Relaxed structures from a DFT study of La on Hf's site in a stack of amorphous HfO2 between W(110) electrodes with 6.2 more O per nm²

They can include metastable forms and reference structures, such as a clean host or a free molecule. Learned potentials proposed many of the starting structures, and made any amorphous part.

A periodic cell (Hf51LaO118W80), relaxed in r2SCAN:
250
Lattice="10.3903 0 0 -0.9665 10.9352 0 -1.0394 0.0606 28.8357" pbc="T T T"
W 0.069 2.062 0.047
W 5.103 3.402 0.025
W 7.63 5.413 0.034
W 5.098 6.047 0.006
W 2.444 6.719 0.015
W 7.095 10.856 0.029
W 7.814 2.588 0.053
W 2.473 4.08 0.068
W -0.165 4.84 0.296
W 0.81 8.563 2.149
W 1.53 0.352 2.193
W 9.282 1.027 2.233
W 6.6 1.711 2.246
W 3.948 2.396 2.183
W 1.308 3.057 2.249
W 6.387 4.434 2.234
W 3.719 5.124 2.236
W 8.768 6.545 2.245
W 6.137 7.179 2.185
W 3.485 7.889 2.187
W 8.55 9.227 2.175
W 5.898 9.912 2.167
W 3.214 10.621 2.154
W 9.025 3.75 2.278
W 1.061 5.844 2.263
W 5.387 0.712 4.429
W 4.92 6.19 4.437
W 7.34 8.236 4.443
W 4.666 8.93 4.411
W -0.639 10.274 4.443
W 8.061 0.023 4.457
W 2.731 1.379 4.466
W 0.081 2.068 4.495
W 7.815 2.754 4.476
W 5.146 3.443 4.463
W 2.497 4.123 4.463
W -0.17 4.801 4.472
W 7.565 5.485 4.464
W 2.261 6.872 4.456
W -0.406 7.547 4.462
W 2.011 9.6 4.451
W 3.48 7.908 6.647
W 5.894 9.924 6.643
W 9.297 1.023 6.714
W 6.616 1.739 6.669
W 3.943 2.42 6.687
W 1.296 3.091 6.748
W 6.375 4.453 6.704
W 3.73 5.132 6.686
W 1.005 5.823 6.661
W 6.124 7.195 6.651
W 0.786 8.595 6.668
W 8.543 9.229 6.704
W 3.224 10.613 6.706
W 1.548 0.347 6.776
W 9.033 3.787 6.756
W 8.787 6.499 6.754
W 2.184 6.899 8.594
W 5.481 0.738 8.744
W 8.091 0.055 8.844
W 2.526 4.192 8.848
W 4.923 6.182 8.837
W 7.934 2.717 8.895
W -0.349 7.421 8.942
W 7.303 8.19 8.856
W 4.743 8.817 8.9
W -0.552 10.166 8.93
W 0.254 2.055 9.004
W 5.268 3.358 8.984
W 7.48 5.442 9.003
W 2.064 9.675 9.01
W 3.019 1.487 9.053
W -0.093 4.687 9.188
O 3.208 5.945 10.174
O 7.954 9.685 10.195
O 5.394 10.424 10.194
O 8.136 6.992 10.287
O 3.525 3.215 10.366
O 8.317 4.144 10.369
O 5.737 4.956 10.355
O 0.652 0.656 10.457
O 3.386 8.746 10.517
O 8.356 1.402 10.669
O 0.358 3.243 10.678
O 0.133 6.227 10.747
O 3.151 0.136 10.811
Hf 1.827 7.538 11.39
Hf 6.829 2.776 11.551
Hf 4.001 4.856 11.818
O 0.069 8.513 11.847
Hf 3.874 10.397 11.895
Hf 6.958 10.453 11.881
Hf 0.541 10.49 12.001
Hf 9.079 7.103 12.128
O 6.296 0.954 12.198
Hf -0.105 2.216 12.358
O 9.844 0.038 12.521
O 5.417 9.157 12.48
O 2.406 6.097 12.628
O 5.501 3.653 12.713
O 2.355 9.134 12.747
O 7.878 8.671 12.822
O 1.725 1.469 12.869
O 8.337 2.884 12.996
O 4.979 6.109 13.099
O 7.639 6.069 13.205
O 3.169 3.868 13.423
O 0.223 3.87 13.499
O 4.16 0.309 13.704
O -0.183 6.31 13.666
Hf 6.161 7.652 13.727
O 0.286 9.8 14.152
O 6.75 10.963 14.172
Hf 3.118 1.986 14.318
Hf 8.837 4.866 14.291
Hf 1.614 5.139 14.283
O -0.453 1.334 14.532
Hf 8.725 10.115 14.522
Hf 5.18 4.624 14.649
Hf 2.229 9.66 14.795
Hf 7.972 2.029 14.895
O 4.513 8.599 14.866
O 7.024 3.86 14.954
O 7.331 8.655 15.265
O 4.664 2.711 15.407
O 1.883 3.181 15.526
O 3.428 5.467 15.508
O 5.874 6.492 15.552
Hf 5.462 10.19 15.705
O 2.291 0.639 15.776
O 9.317 3.232 15.862
O 2.222 8.003 15.94
O 8.504 5.845 16.029
O 0.817 5.485 16.178
O 6.784 1.238 16.321
O 3.512 10.502 16.296
Hf 0.547 1.747 16.352
O -1.546 10.806 16.446
Hf 4.169 7.263 16.704
Hf 7.407 7.395 17.004
O -0.993 8.077 17.183
O 5.872 9.071 17.233
Hf 2.557 4.332 17.255
Hf 5.349 2.333 17.375
O 4.789 4.301 17.447
Hf -1.023 4.664 17.424
Hf 0.971 7.413 17.501
Hf 3.152 0.078 17.833
O 3.274 2.207 17.836
O 0.555 3.245 17.779
O 2.802 6.286 17.822
O 0.947 9.479 17.796
O 7.553 3.588 17.941
O 5.673 6.662 18.086
O 0.924 0.86 18.279
Hf -1.158 9.894 18.296
O 5.313 0.535 18.541
O 0.141 5.792 18.555
O 8.006 5.937 18.638
O 3.925 8.645 18.635
O 7.355 10.94 18.814
Hf 6.203 4.88 18.889
O 7.641 8.481 18.853
O 2.283 4.212 19.321
Hf 5.781 9.708 19.269
O 5.681 2.917 19.478
O 1.456 7.62 19.55
La 8.267 2.098 19.654
Hf 1.688 2.279 19.702
O 2.962 0.472 19.847
Hf 1.21 5.661 20.24
O -0.761 9.855 20.273
O -0.089 3.189 20.379
Hf 7.861 7.125 20.388
Hf 3.134 8.207 20.41
Hf 4.796 1.32 20.453
O 6.654 5.481 20.835
O 4.181 10.066 20.803
O 6.291 8.447 20.924
O 6.852 0.964 21.003
O -0.646 6.781 20.965
O 3.308 2.642 21.088
O 3.068 6.255 21.075
O 1.116 1.46 21.704
O 1.913 9.21 21.685
O 8.002 3.291 21.884
Hf 0.249 10.26 21.856
O 0.802 4.986 22.115
Hf -0.365 3.243 22.433
O 4.828 1.224 22.589
O 7.794 7.024 22.641
O 4.054 8.097 22.615
Hf 3.537 10.102 22.836
Hf 7.125 4.945 22.947
Hf 6.999 1.488 22.958
Hf 2.725 2.179 22.983
Hf -0.356 6.701 22.976
Hf 6.062 8.123 22.97
Hf 3.291 6.092 23.094
O -0.653 8.978 23.136
O 9.024 1.407 23.222
O 2.697 0.106 23.323
O 5.738 10.179 23.317
O 5.387 6.102 23.399
O 3.099 4.144 23.567
O -1.24 4.899 23.57
O 1.553 6.998 23.619
O 6.275 3.277 23.716
O 0.801 2.61 24.029
O 3.722 10.093 24.903
O -0.748 7.082 25.024
O 6.776 1.209 25.12
Hf -0.662 1.407 25.128
O 3.234 2.01 25.067
O 6.07 8.166 25.055
O 0.896 0.158 25.151
O 7.201 5.326 25.208
Hf -0.88 9.201 25.201
O 7.872 10.432 25.194
O 3.397 6.363 25.286
O 1.163 9.006 25.308
Hf 1.948 10.934 25.436
O 8.699 3.127 25.525
O 1.005 4.999 25.514
Hf 2.829 3.961 25.638
Hf 5.783 10.17 25.623
Hf 6.514 3.167 25.782
O 4.819 4.334 25.801
Hf 1.492 7.066 25.77
Hf -1.067 5.069 25.927
Hf 5.449 6.332 25.917
O 0.029 6.633 27.284
O 2.783 0.207 27.448
O -0.098 1.056 27.392
O 4.713 7.676 27.422
O -0.688 9.135 27.388
O 4.553 10.462 27.425
O 5.196 2.326 27.505
O 2.405 3 27.474
O 7.21 4.122 27.459
O 2.1 8.293 27.512
O 6.979 9.722 27.474
O -0.318 3.889 27.61
W -1.291 7.541 28.738
W 6.431 8.069 28.745
W -1.688 10.362 28.722
W 4.417 0.676 28.772
W 1.669 1.361 28.753
W 3.707 8.864 28.757
W 1.035 9.567 28.759

A periodic cell (Hf51LaO118W80), relaxed in r2SCAN:
250
Lattice="10.3903 0 0 -0.9665 10.9352 0 -1.0394 0.0606 28.8357" pbc="T T T"
W 7.868 2.572 0.036
W 5.159 3.384 0.014
W 7.682 5.383 0.023
W 5.152 6.024 0.002
W 2.496 6.696 -0.001
W 7.13 10.83 0.028
W 0.111 2.041 0.052
W 2.516 4.061 0.071
W -0.116 4.816 0.331
W 3.26 10.59 2.142
W 1.572 0.322 2.19
W 9.32 0.998 2.238
W 6.644 1.68 2.232
W 3.994 2.367 2.174
W 6.436 4.403 2.228
W 3.768 5.095 2.23
W 8.811 6.513 2.242
W 6.182 7.149 2.178
W 3.53 7.86 2.176
W 0.857 8.534 2.151
W 8.588 9.199 2.18
W 5.939 9.88 2.155
W 1.354 3.024 2.256
W 9.067 3.714 2.289
W 1.116 5.818 2.275
W 5.432 0.675 4.419
W 4.968 6.153 4.434
W 7.387 8.196 4.441
W 4.711 8.89 4.408
W 2.056 9.563 4.441
W -0.597 10.238 4.449
W 2.776 1.344 4.457
W 0.124 2.028 4.501
W 7.86 2.715 4.478
W 5.194 3.408 4.456
W 2.542 4.086 4.46
W -0.126 4.764 4.477
W 7.612 5.451 4.47
W 2.312 6.836 4.456
W -0.363 7.508 4.463
W 7.138 10.919 4.455
W 3.529 7.858 6.645
W 5.938 9.863 6.635
W 9.337 0.982 6.741
W 6.66 1.69 6.653
W 3.979 2.379 6.674
W 1.334 3.055 6.744
W 6.42 4.406 6.696
W 3.776 5.089 6.685
W 1.059 5.782 6.667
W 6.18 7.149 6.664
W 0.842 8.556 6.654
W 8.582 9.178 6.711
W 3.263 10.571 6.687
W 1.581 0.306 6.77
W 9.077 3.749 6.767
W 8.833 6.455 6.765
W 2.241 6.852 8.612
W 5.502 0.686 8.711
W 4.986 6.121 8.839
W 7.12 10.898 8.841
W 7.941 2.672 8.891
W 5.317 3.294 8.934
W 2.561 4.139 8.861
W -0.259 7.386 8.915
W 7.358 8.118 8.93
W 4.797 8.757 8.9
W -0.511 10.107 8.909
W 3.028 1.435 9.042
W 0.333 2.058 9.036
W 7.545 5.416 9.044
W 2.11 9.636 8.973
W -0.042 4.654 9.228
O 3.284 5.834 10.118
O 7.94 9.639 10.243
O 5.377 10.369 10.166
O 3.612 3.171 10.348
O 0.673 0.573 10.391
O 8.309 4.056 10.408
O 5.78 4.84 10.378
O 8.313 1.302 10.496
O 7.942 6.879 10.495
O 3.384 8.687 10.503
O 3.165 0.134 10.804
O 0.344 3.209 10.781
O 0.107 6.25 10.764
Hf 1.769 7.558 11.4
Hf 6.853 2.785 11.566
O 0.004 8.614 11.715
Hf 4.105 4.861 11.82
Hf 3.893 10.37 11.852
Hf 7.008 10.572 11.912
Hf 0.535 10.557 12.02
O 6.251 0.944 12.112
Hf 9.087 7.173 12.164
O 9.884 0.164 12.545
O 5.471 9.182 12.451
Hf -0.047 2.376 12.575
O 2.622 6.175 12.574
O 2.326 9.166 12.719
O 5.538 3.618 12.818
O 1.783 1.489 12.919
O 8.319 2.496 12.9
O 7.922 8.797 12.882
O 5.189 6.082 13.139
O 3.044 3.805 13.211
O 0.126 6.499 13.511
O 7.864 6.381 13.644
O 4.236 0.3 13.729
Hf 6.193 7.77 13.737
O 0.01 4.006 13.778
O 0.291 9.846 14.106
O 7.751 0.085 14.213
Hf 1.761 5.169 14.159
Hf 3.241 2.034 14.28
O -0.376 1.415 14.607
Hf 8.742 10.144 14.559
Hf 5.478 4.692 14.7
Hf 2.214 9.701 14.745
O 4.545 8.63 14.842
O 7.397 4.031 14.886
Hf 9.22 5.517 14.885
Hf 8.067 2.112 14.965
O 7.203 8.803 15.31
O 4.771 2.865 15.44
O 3.518 5.453 15.423
O 1.988 3.171 15.493
O 2.374 0.648 15.69
O 5.887 6.532 15.727
O 2.234 7.934 15.769
Hf 5.542 10.173 15.781
O 0.733 5.506 15.913
O -0.982 7.534 15.973
O 6.729 1.235 16.258
Hf 0.625 1.741 16.393
O 3.512 10.335 16.381
O 9.193 2.727 16.548
O -1.477 10.74 16.496
Hf 4.044 7.369 16.616
O 8.32 5.493 16.756
Hf 7.496 7.389 16.911
Hf 2.685 4.338 17.213
Hf 0.748 7.297 17.178
O 5.841 8.889 17.302
Hf 5.396 2.347 17.429
O 0.73 9.411 17.398
O 4.743 4.37 17.622
O 0.879 3.295 17.733
O 2.654 6.317 17.656
Hf 2.073 10.932 17.7
O 3.38 2.044 17.931
O 7.146 3.34 17.967
Hf 9.268 4.219 18.012
O 1.019 0.864 18.331
O 0.11 5.715 18.42
Hf -1.082 9.954 18.449
O 5.622 0.461 18.595
O 6.386 6.673 18.584
O 8.617 8.005 18.574
O 3.883 8.435 18.634
O 7.36 10.467 18.834
Hf 6.11 4.723 19.195
O 1.139 7.738 19.241
O 2.383 4.317 19.301
Hf 5.551 9.548 19.315
La 7.942 1.701 19.53
O 8.141 5.052 19.528
Hf 1.484 2.51 19.685
O 5.491 2.799 19.703
O 2.186 10.693 19.657
O -0.536 3.012 19.852
Hf 1.186 5.75 20.142
Hf 2.59 8.571 20.211
Hf 7.852 6.937 20.277
Hf 4.682 1.095 20.426
O -0.701 9.96 20.387
O 6.451 8.436 20.812
O 4.131 9.862 20.905
O 6.774 0.685 21.024
O 3.087 2.256 20.963
O -0.558 6.654 21.018
O 6.232 5.492 21.073
O 2.774 6.644 21.078
O 1.045 4.159 21.52
O 0.79 1.493 21.575
O 7.748 3.125 21.792
O 1.685 9.221 21.936
Hf 0.031 10.36 22.112
Hf -0.604 3.113 22.202
O 4.814 1.163 22.516
O 7.708 6.99 22.54
Hf 6.857 1.467 22.92
Hf 2.377 2.406 22.91
Hf 7.013 4.903 22.904
O 4.003 8.145 22.901
Hf 6.011 8.175 22.902
Hf 3.409 10.109 22.915
Hf -0.62 6.853 23.023
O 8.91 1.306 23.143
Hf 3.235 6.224 23.063
O 2.581 0.324 23.247
O 9.126 4.885 23.171
O -0.947 8.974 23.221
O 5.655 10.178 23.357
O 3.031 4.256 23.528
O 5.344 6.15 23.526
O 1.345 6.795 23.546
O 6.159 3.271 23.73
O 0.551 2.647 23.881
O 3.591 10.26 24.94
O 0.74 0.17 25.017
Hf -0.837 1.44 25.048
O 2.967 2.138 24.993
O 6.127 8.208 25.005
O 6.81 1.234 25.11
O -0.888 7.072 25.101
O 7.202 5.332 25.168
O 3.298 6.411 25.246
O 1.062 9.035 25.212
O 7.78 10.457 25.233
Hf -1.014 9.206 25.321
Hf 2.742 0.126 25.386
O 8.656 3.194 25.465
O 0.916 4.999 25.566
Hf 5.734 10.181 25.609
Hf 2.777 4.072 25.651
Hf 1.389 7.077 25.728
Hf 6.474 3.19 25.765
O 4.781 4.382 25.808
Hf 5.432 6.373 25.791
Hf -1.181 5.095 26.135
O 0.048 6.656 27.306
O 2.811 0.2 27.402
O -0.051 1.026 27.403
O 7.274 4.126 27.413
O 4.754 7.645 27.381
O -0.644 9.138 27.406
O 4.589 10.435 27.424
O 5.245 2.324 27.468
O 2.46 3.014 27.473
O 2.114 8.27 27.463
O 7.01 9.682 27.481
O -0.304 3.82 27.64
W 1.714 1.34 28.746
W 6.474 8.039 28.736
W 3.734 8.835 28.723
W 1.087 9.545 28.749
W -1.656 10.35 28.74
W 4.447 0.648 28.757
W -1.256 7.516 28.759

A periodic cell (Hf51LaO118W80), relaxed in r2SCAN:
250
Lattice="10.3903 0 0 -0.9665 10.9352 0 -1.0394 0.0606 28.8357" pbc="T T T"
W 0.063 2.04 0.041
W 7.81 2.568 0.031
W 5.102 3.379 0.012
W 7.623 5.395 0.023
W 5.091 6.021 -0.002
W 2.428 6.69 -0.002
W 7.08 10.833 0.014
W 2.455 4.056 0.061
W -0.173 4.813 0.288
W 0.803 8.534 2.14
W 3.208 10.593 2.14
W 1.521 0.322 2.185
W 9.274 0.999 2.222
W 6.595 1.683 2.231
W 3.941 2.367 2.174
W 1.301 3.026 2.243
W 6.384 4.403 2.221
W 3.713 5.093 2.224
W 8.761 6.515 2.231
W 6.13 7.152 2.174
W 3.478 7.858 2.174
W 8.54 9.199 2.167
W 5.892 9.884 2.154
W 9.02 3.721 2.271
W 1.056 5.814 2.257
W 5.384 0.677 4.417
W 4.919 6.152 4.425
W 2.261 6.834 4.446
W 7.342 8.197 4.432
W 4.664 8.892 4.401
W 2.009 9.562 4.438
W -0.641 10.237 4.438
W 7.094 10.92 4.446
W 2.729 1.344 4.456
W 0.079 2.029 4.49
W 7.815 2.716 4.466
W 5.146 3.407 4.452
W 2.495 4.086 4.454
W -0.171 4.764 4.463
W 7.565 5.451 4.456
W -0.408 7.508 4.455
W 6.138 7.151 6.647
W 3.486 7.859 6.637
W 5.9 9.868 6.623
W 9.299 0.978 6.722
W 6.619 1.687 6.651
W 3.936 2.376 6.681
W 1.293 3.049 6.744
W 9.034 3.748 6.747
W 6.378 4.407 6.689
W 3.732 5.087 6.677
W 1.012 5.777 6.658
W 0.797 8.552 6.657
W 8.548 9.18 6.705
W 3.224 10.569 6.688
W 1.547 0.302 6.77
W 8.794 6.455 6.751
W 2.198 6.845 8.596
W 5.473 0.687 8.714
W 4.95 6.132 8.82
W 7.113 10.901 8.834
W 7.921 2.673 8.871
W 5.286 3.294 8.942
W 2.537 4.133 8.858
W -0.315 7.374 8.926
W 7.33 8.127 8.895
W 4.772 8.765 8.886
W -0.524 10.113 8.925
W 0.275 2.037 9.015
W 7.517 5.411 9.019
W 2.092 9.614 8.99
W 2.992 1.418 9.057
W -0.085 4.645 9.206
O 3.25 5.851 10.125
O 7.961 9.634 10.219
O 5.38 10.37 10.159
O 5.771 4.898 10.329
O 0.755 0.606 10.412
O 3.581 3.174 10.359
O 8.316 4.072 10.381
O 8.044 6.91 10.408
O 8.362 1.292 10.486
O 3.406 8.67 10.503
O 0.358 3.209 10.727
O 3.227 0.094 10.8
O 0.139 6.213 10.756
Hf 1.816 7.511 11.388
Hf 6.896 2.729 11.549
Hf 4.124 4.84 11.806
O 0.074 8.544 11.81
Hf 3.94 10.327 11.875
Hf 7.038 10.497 11.905
Hf 0.614 10.499 12.016
O 6.321 0.898 12.139
Hf 9.118 7.107 12.175
O 5.519 9.134 12.449
O -0.448 0.09 12.523
Hf 0.021 2.278 12.486
O 2.584 6.099 12.582
O 5.624 3.639 12.739
O 2.404 9.101 12.744
O 1.845 1.461 12.908
O 8.388 2.514 12.882
O 7.964 8.729 12.887
O 5.167 6.077 13.106
O 3.238 3.81 13.341
O 7.884 6.253 13.605
O 0.05 6.397 13.567
O 4.247 0.291 13.697
O 0.18 3.905 13.668
Hf 6.241 7.686 13.763
O 7.817 0.038 14.173
Hf 1.787 5.15 14.223
O 0.375 9.827 14.153
Hf 3.27 1.999 14.341
Hf 8.81 10.131 14.521
O -0.329 1.383 14.577
Hf 5.398 4.639 14.676
Hf 9.203 5.168 14.765
Hf 2.328 9.667 14.77
Hf 8.111 2.086 14.901
O 7.321 3.959 14.866
O 4.616 8.617 14.86
O 7.338 8.726 15.339
O 4.842 2.748 15.415
O 2.009 3.202 15.512
O 3.531 5.449 15.463
O 5.951 6.513 15.616
Hf 5.609 10.178 15.735
O 2.396 0.639 15.818
O 0.697 5.641 15.89
O 2.339 8.037 15.947
O 9.357 3.143 16.171
O 6.883 1.233 16.279
O 3.632 10.48 16.288
Hf 0.632 1.783 16.398
O -1.473 10.812 16.438
O 8.465 5.666 16.579
Hf 4.253 7.298 16.764
O -0.911 8.136 16.878
Hf 7.473 7.399 17
Hf 2.783 4.284 17.238
O 5.839 8.978 17.299
O 4.902 4.305 17.439
Hf 0.958 7.387 17.357
Hf 5.604 2.364 17.467
O 2.822 6.276 17.74
Hf 3.28 0.097 17.758
O 3.3 2.206 17.833
O 0.85 3.335 17.752
O 0.96 9.553 17.806
Hf 9.296 4.312 17.956
O 7.387 3.297 18.142
O 5.844 6.608 18.205
Hf -1.093 9.851 18.209
O 0.613 0.985 18.378
O 0.118 5.822 18.416
O 5.325 0.541 18.555
O 3.865 8.636 18.645
O 7.268 10.746 18.691
O 7.988 8.266 18.814
Hf 6.167 4.8 19.124
O 8.073 5.504 19.199
O 2.394 4.312 19.337
Hf 5.579 9.782 19.281
O 1.381 7.628 19.446
Hf 1.721 2.384 19.6
O 5.355 2.987 19.582
O 2.896 0.549 19.763
La 8.891 1.326 20.141
O -0.218 3.513 20.084
Hf 1.137 5.671 20.153
O -0.986 10.142 20.297
Hf 7.793 7.102 20.439
Hf 2.981 8.243 20.406
Hf 4.687 1.363 20.476
O 4.029 10.098 20.794
O 6.809 0.941 20.926
O 6.258 8.555 20.856
O 6.349 5.593 21.041
O -0.675 6.904 20.977
O 2.941 6.328 21.089
O 3.162 2.647 21.155
O 0.839 1.611 21.499
O 1.754 9.261 21.661
O 7.887 3.347 21.889
Hf 0.132 10.344 21.873
O 0.75 5.033 22.06
Hf -0.496 3.453 22.315
O 4.802 1.253 22.567
O 3.955 8.163 22.587
O 7.714 7.117 22.653
Hf 3.424 10.168 22.831
Hf 6.865 1.575 22.902
Hf 5.967 8.205 22.927
O 8.918 1.318 23.015
Hf 2.476 2.33 23.006
Hf 7.005 5.013 22.98
Hf -0.427 6.811 22.966
Hf 3.215 6.158 23.102
O -0.732 9.04 23.133
O 2.567 0.251 23.23
O 5.615 10.22 23.288
O 9.067 5.006 23.498
O 5.291 6.199 23.515
O 3 4.231 23.601
O 1.482 7.061 23.614
O 6.153 3.336 23.72
O 0.589 2.675 23.862
Hf -0.875 1.409 24.948
O 3.607 10.253 24.884
O 3.041 2.114 25.04
O -0.812 7.145 25.033
O 5.969 8.247 25.025
O 0.755 0.245 25.07
O 6.852 1.266 25.057
O 7.771 10.418 25.141
O 7.156 5.368 25.211
Hf -0.96 9.242 25.228
O 3.306 6.398 25.305
O 1.092 9.093 25.288
Hf 2.772 0.106 25.415
O 8.657 3.175 25.433
O 0.934 5.04 25.487
Hf 5.704 10.215 25.604
Hf 2.787 4.081 25.713
Hf 6.471 3.213 25.782
O 4.783 4.386 25.8
Hf 1.409 7.128 25.762
Hf 5.395 6.389 25.871
Hf -1.115 5.101 25.959
O -0.002 6.631 27.272
O 2.771 0.194 27.42
O -0.1 1.01 27.421
O 7.235 4.123 27.439
O 4.689 7.664 27.414
O -0.707 9.13 27.369
O 6.959 9.706 27.449
O 4.537 10.451 27.403
O 5.199 2.331 27.451
O 2.398 2.992 27.472
O 2.071 8.277 27.487
O -0.339 3.869 27.582
W 1.656 1.338 28.746
W -1.309 7.516 28.731
W 6.421 8.051 28.729
W 3.682 8.846 28.746
W -1.708 10.342 28.717
W 4.406 0.657 28.759
W 1.022 9.543 28.754

A periodic cell (Hf51LaO118W80), relaxed in r2SCAN:
250
Lattice="10.3903 0 0 -0.9665 10.9352 0 -1.0394 0.0606 28.8357" pbc="T T T"
W 0.086 2.032 0.04
W 7.828 2.557 0.047
W 5.115 3.369 0.014
W 7.642 5.377 0.028
W 2.464 6.692 0.022
W 7.108 10.823 0.024
W 2.494 4.052 0.061
W -0.155 4.812 0.298
W 0.817 8.541 2.148
W 1.538 0.331 2.189
W 9.289 1.003 2.229
W 6.606 1.687 2.242
W 3.957 2.372 2.177
W 1.316 3.032 2.244
W 6.394 4.41 2.23
W 3.728 5.099 2.235
W 8.775 6.522 2.242
W 6.145 7.154 2.18
W 3.493 7.866 2.188
W 8.557 9.203 2.171
W 5.905 9.888 2.164
W 3.221 10.598 2.151
W 9.031 3.726 2.275
W 1.069 5.82 2.261
W 5.388 0.694 4.426
W 4.92 6.173 4.436
W 7.339 8.218 4.442
W 4.667 8.912 4.412
W 2.012 9.583 4.45
W -0.64 10.256 4.442
W 2.731 1.362 4.463
W 0.082 2.049 4.493
W 7.814 2.734 4.474
W 5.146 3.425 4.462
W 2.497 4.107 4.46
W -0.17 4.782 4.47
W 7.565 5.468 4.462
W 2.262 6.855 4.456
W -0.407 7.529 4.459
W 7.095 10.94 4.456
W 5.885 9.911 6.645
W 9.289 1.01 6.714
W 6.609 1.726 6.669
W 3.937 2.408 6.682
W 6.367 4.442 6.701
W 3.723 5.121 6.689
W 0.999 5.812 6.66
W 6.115 7.184 6.655
W 3.473 7.893 6.65
W 0.779 8.585 6.667
W 8.534 9.216 6.705
W 3.216 10.6 6.705
W 1.538 0.337 6.778
W 1.29 3.079 6.751
W 9.027 3.776 6.751
W 8.778 6.488 6.751
W 2.171 6.891 8.6
W 5.463 0.732 8.748
W 4.905 6.169 8.848
W 8.078 0.047 8.855
W 7.917 2.71 8.883
W 2.51 4.189 8.851
W -0.359 7.418 8.933
W 7.285 8.193 8.86
W 4.726 8.813 8.91
W -0.573 10.161 8.931
W 0.237 2.045 9.003
W 5.242 3.353 8.986
W 7.456 5.437 8.995
W 2.051 9.67 8.995
W 3.015 1.484 9.058
W -0.112 4.693 9.178
O 3.191 5.945 10.186
O 7.923 9.678 10.227
O 5.368 10.428 10.205
O 8.306 4.145 10.349
O 8.09 6.978 10.287
O 3.492 3.217 10.386
O 5.712 4.925 10.376
O 0.636 0.648 10.456
O 3.355 8.763 10.527
O 8.296 1.402 10.632
O 0.349 3.252 10.67
O 0.101 6.27 10.744
O 3.103 0.139 10.819
Hf 1.777 7.574 11.395
Hf 6.781 2.828 11.527
Hf 3.922 4.85 11.845
O 0.02 8.594 11.793
Hf 3.839 10.437 11.896
Hf 6.928 10.504 11.904
Hf 9.013 7.187 12.114
Hf 0.519 10.553 12.06
O 6.266 0.997 12.207
Hf -0.106 2.305 12.375
O 9.812 0.121 12.544
O 5.379 9.192 12.506
O 2.349 6.122 12.631
O 5.423 3.661 12.712
O 2.322 9.162 12.765
O 1.689 1.535 12.922
O 8.324 2.929 12.928
O 7.851 8.746 12.896
O 4.918 6.146 13.108
O 7.574 6.165 13.209
O 0.236 3.934 13.518
O 3.108 3.905 13.522
O -0.233 6.397 13.602
O 4.066 0.379 13.674
Hf 6.095 7.7 13.766
O 7.688 0.061 14.178
O 0.246 9.838 14.152
Hf 8.811 4.995 14.334
Hf 1.554 5.234 14.318
Hf 3.056 1.99 14.431
Hf 8.683 10.157 14.541
O -0.506 1.358 14.606
Hf 5.13 4.668 14.628
Hf 7.925 2.101 14.805
Hf 2.203 9.691 14.812
O 6.952 3.908 14.881
O 4.47 8.673 14.934
O 7.219 8.735 15.341
O 4.569 2.817 15.535
O 3.366 5.483 15.537
O 5.753 6.555 15.607
O 9.235 3.372 15.712
O 2.263 0.632 15.802
O 1.792 3.18 15.767
O 2.123 7.935 15.838
Hf 5.498 10.223 15.803
O 8.278 5.932 16.016
O 0.517 5.561 16.076
O 3.533 10.605 16.249
O 6.825 1.297 16.292
Hf 0.406 1.751 16.446
O -1.545 10.778 16.495
Hf 4.03 7.312 16.714
Hf 7.302 7.479 17.075
Hf 2.872 4.215 17.238
O -1.054 8.031 17.2
Hf 9.205 4.685 17.369
Hf 0.89 7.319 17.448
O 5.878 9.233 17.439
Hf 5.512 2.365 17.453
O 4.845 4.358 17.517
O 0.904 9.431 17.678
O 2.727 6.2 17.815
O 3.474 2.138 17.945
O 7.363 3.639 17.895
Hf 2.262 10.876 17.855
O -0.313 2.896 17.961
O 5.514 6.786 18.217
O 1.14 0.843 18.278
O 3.409 8.784 18.309
Hf -1.053 9.863 18.309
O 0.061 5.668 18.531
O 5.582 0.571 18.581
O 7.91 5.982 18.651
O 7.698 8.542 18.915
O 8.615 0.138 18.972
Hf 6.139 4.979 18.983
O 2.125 4.041 19.122
O 1.33 7.519 19.521
Hf 6.084 9.945 19.463
O 5.718 2.989 19.607
La 8.388 2.295 19.666
Hf 1.784 2.143 19.796
O 3.106 0.37 19.876
Hf 1.17 5.54 20.201
Hf 3.086 8.162 20.181
O -0.618 9.711 20.274
Hf 4.893 1.297 20.431
Hf 7.927 7.152 20.446
O 0.106 3.259 20.549
O 4.275 9.935 20.715
O 6.666 5.547 20.902
O 3.086 6.211 20.938
O 6.981 0.843 20.954
O -0.626 6.619 20.989
O 3.357 2.613 21.082
O 6.541 8.578 21.057
O 2.004 9.093 21.617
O 1.211 1.316 21.711
O 8.077 3.293 21.884
Hf 0.344 10.151 21.867
O 0.971 5.037 22.201
O 4.914 1.137 22.53
Hf -0.294 3.267 22.535
O 4.139 7.994 22.59
O 7.866 6.97 22.7
Hf 3.623 9.986 22.768
Hf 7.077 1.4 22.948
Hf 2.803 2.09 22.987
Hf 7.166 4.91 22.979
Hf 3.271 6.034 22.997
Hf -0.271 6.672 23
Hf 6.122 8.045 23.009
O -0.578 8.896 23.141
O 9.096 1.407 23.235
O 5.794 10.122 23.318
O 1.836 10.932 23.301
O 5.412 6.02 23.423
O 3.181 4.071 23.534
O -1.165 4.871 23.595
O 1.638 7.025 23.643
O 6.348 3.193 23.7
O 0.912 2.569 24.043
O 3.785 9.995 24.865
O 3.32 1.932 25.042
O -0.688 7.037 25.036
O 0.966 0.108 25.112
O 6.834 1.146 25.104
O 6.13 8.109 25.076
Hf -0.603 1.342 25.157
O 7.244 5.264 25.196
Hf -0.824 9.151 25.216
O 7.928 10.386 25.192
O 3.426 6.25 25.271
O 1.206 8.956 25.339
Hf 2.03 10.853 25.419
O 8.764 3.08 25.522
O 1.044 4.957 25.508
Hf 2.876 3.909 25.592
Hf 5.818 10.114 25.622
Hf 6.569 3.105 25.772
O 4.87 4.252 25.789
Hf 1.553 7.009 25.788
Hf -1.026 5.032 25.94
Hf 5.459 6.262 25.896
O 0.06 6.595 27.291
O 2.799 0.174 27.429
O -0.076 1.027 27.373
O 4.726 7.631 27.405
O -0.668 9.104 27.388
O 4.565 10.428 27.406
O 5.213 2.28 27.507
O 2.427 2.977 27.451
O 7.226 4.084 27.45
O 2.123 8.263 27.521
O 6.998 9.69 27.469
O -0.295 3.862 27.616
W 1.691 1.335 28.738
W -1.276 7.51 28.738
W 6.443 8.036 28.738
W -1.671 10.332 28.722
W 4.43 0.643 28.76
W 4.072 6.077 28.831
W 3.731 8.831 28.752
W 1.054 9.546 28.756
